Relaxed surfaces of HfZn3 (P63/mmc)

Miller indices refer to the conventional cell with roughly a = 5.8 Å, c = 4.3 Å. A slab's termination, or an adsorbate's site, needn't be the most stable one. Unless it was free, the lattice is the bulk crystal's, which may come from another functional.

A (10-10) slab with OH added as an adsorbate (1 H, 8 Hf, 1 O and 24 Zn atoms), relaxed in RPBE with the first 16 atoms held:
34
Lattice="4.4335 5.8986 0 -4.4335 5.8986 0 0 0 23.5861" pbc="T T F"
Zn -1.108 1.588 6.162
Zn -1.108 4.31 6.162
Zn -1.108 7.487 6.162
Zn -1.108 10.209 6.162
Zn -3.325 5.899 6.613
Zn 1.108 5.899 6.613
Hf 1.108 2.949 7.288
Hf 1.108 8.848 7.288
Hf -1.108 5.899 8.522
Hf 3.325 5.899 8.522
Zn -1.108 2.949 9.029
Zn -1.108 8.848 9.029
Zn -3.325 4.504 9.766
Zn 1.108 4.504 9.766
Zn -3.325 7.293 9.766
Zn 1.108 7.293 9.766
Zn 3.316 4.542 11.188
Zn -1.099 4.528 11.291
Zn -1.113 7.304 11.368
Zn 3.33 7.365 11.383
Zn 1.168 8.823 12.044
Zn 1.058 2.937 12.088
Hf -3.366 5.822 12.537
Hf 1.147 5.839 12.552
Hf -1.059 9.196 13.725
Hf -1.125 3.325 14.034
Zn -1.089 6.321 14.175
Zn 3.336 6.293 14.438
Zn 1.241 1.765 14.752
Zn 1.069 7.676 14.814
Zn 1.33 4.48 15.127
Zn 0.957 10.501 15.056
O -0.676 3.971 15.976
H -0.655 3.277 16.657

A (10-10) slab with OH added as an adsorbate (1 H, 8 Hf, 1 O and 24 Zn atoms), relaxed in RPBE with the first 16 atoms held:
34
Lattice="4.4335 5.8986 0 -4.4335 5.8986 0 0 0 23.5861" pbc="T T F"
Zn -1.108 1.588 6.162
Zn -1.108 4.31 6.162
Zn -1.108 7.487 6.162
Zn -1.108 10.209 6.162
Zn -3.325 5.899 6.613
Zn 1.108 5.899 6.613
Hf 1.108 2.949 7.288
Hf 1.108 8.848 7.288
Hf -1.108 5.899 8.522
Hf 3.325 5.899 8.522
Zn -1.108 2.949 9.029
Zn -1.108 8.848 9.029
Zn -3.325 4.504 9.766
Zn 1.108 4.504 9.766
Zn -3.325 7.293 9.766
Zn 1.108 7.293 9.766
Zn -1.108 4.54 11.194
Zn 3.325 4.525 11.289
Zn 3.325 7.304 11.368
Zn -1.108 7.358 11.381
Zn 1.156 2.931 12.063
Zn 1.061 8.829 12.063
Hf -3.292 5.833 12.543
Hf 1.075 5.833 12.543
Hf -1.108 3.288 13.737
Hf -1.108 9.208 14.039
Zn 3.325 6.314 14.184
Zn -1.108 6.293 14.431
Zn 1.021 1.77 14.794
Zn 1.195 7.669 14.794
Zn -3.139 4.544 15.086
Zn 0.922 4.544 15.086
O -1.108 9.847 15.998
H -1.108 9.148 16.674

A (10-10) slab with OH added as an adsorbate (1 H, 8 Hf, 1 O and 24 Zn atoms), relaxed in RPBE with the first 16 atoms held:
34
Lattice="4.4335 5.8986 0 -4.4335 5.8986 0 0 0 23.5861" pbc="T T F"
Zn -1.108 1.588 6.162
Zn -1.108 4.31 6.162
Zn -1.108 7.487 6.162
Zn -1.108 10.209 6.162
Zn -3.325 5.899 6.613
Zn 1.108 5.899 6.613
Hf 1.108 2.949 7.288
Hf 1.108 8.848 7.288
Hf -1.108 5.899 8.522
Hf 3.325 5.899 8.522
Zn -1.108 2.949 9.029
Zn -1.108 8.848 9.029
Zn -3.325 4.504 9.766
Zn 1.108 4.504 9.766
Zn -3.325 7.293 9.766
Zn 1.108 7.293 9.766
Zn -1.112 4.524 11.279
Zn 3.32 4.462 11.346
Zn -1.114 7.335 11.346
Zn 3.321 7.273 11.279
Zn 1.16 2.949 12.072
Zn 1.034 8.848 12.062
Hf -3.328 5.896 12.507
Hf 1.106 5.902 12.507
Hf -1.145 2.949 13.713
Hf -1.104 8.848 14.142
Zn -1.127 5.899 14.294
Zn 3.306 5.898 14.294
Zn 0.914 1.546 14.873
Zn -3.204 4.371 14.869
Zn 0.914 4.353 14.873
Zn 1.23 7.426 14.869
O -1.346 8.848 16.13
H -0.674 8.848 16.828

A (10-10) slab (8 Hf and 24 Zn atoms), relaxed in RPBE with the first 16 atoms held:
32
Lattice="4.4335 5.8986 0 -4.4335 5.8986 0 0 0 23.5861" pbc="T T F"
Zn -1.108 1.588 6.162
Zn -1.108 4.31 6.162
Zn -1.108 7.487 6.162
Zn -1.108 10.209 6.162
Zn -3.325 5.899 6.613
Zn 1.108 5.899 6.613
Hf 1.108 2.949 7.288
Hf 1.108 8.848 7.288
Hf -1.108 5.899 8.522
Hf 3.325 5.899 8.522
Zn -1.108 2.949 9.029
Zn -1.108 8.848 9.029
Zn -3.325 4.504 9.766
Zn 1.108 4.504 9.766
Zn -3.325 7.293 9.766
Zn 1.108 7.293 9.766
Zn -1.109 4.516 11.313
Zn 3.325 4.515 11.312
Zn -1.109 7.294 11.317
Zn 3.325 7.293 11.319
Zn 1.108 2.951 12.052
Zn 1.108 8.85 12.051
Hf -3.325 5.9 12.565
Hf 1.108 5.901 12.565
Hf -1.109 2.961 13.794
Hf -1.107 8.861 13.794
Zn -1.108 5.911 14.466
Zn 3.325 5.91 14.469
Zn 1.11 1.603 14.917
Zn 1.108 4.314 14.921
Zn 1.107 7.5 14.919
Zn 1.11 10.214 14.923
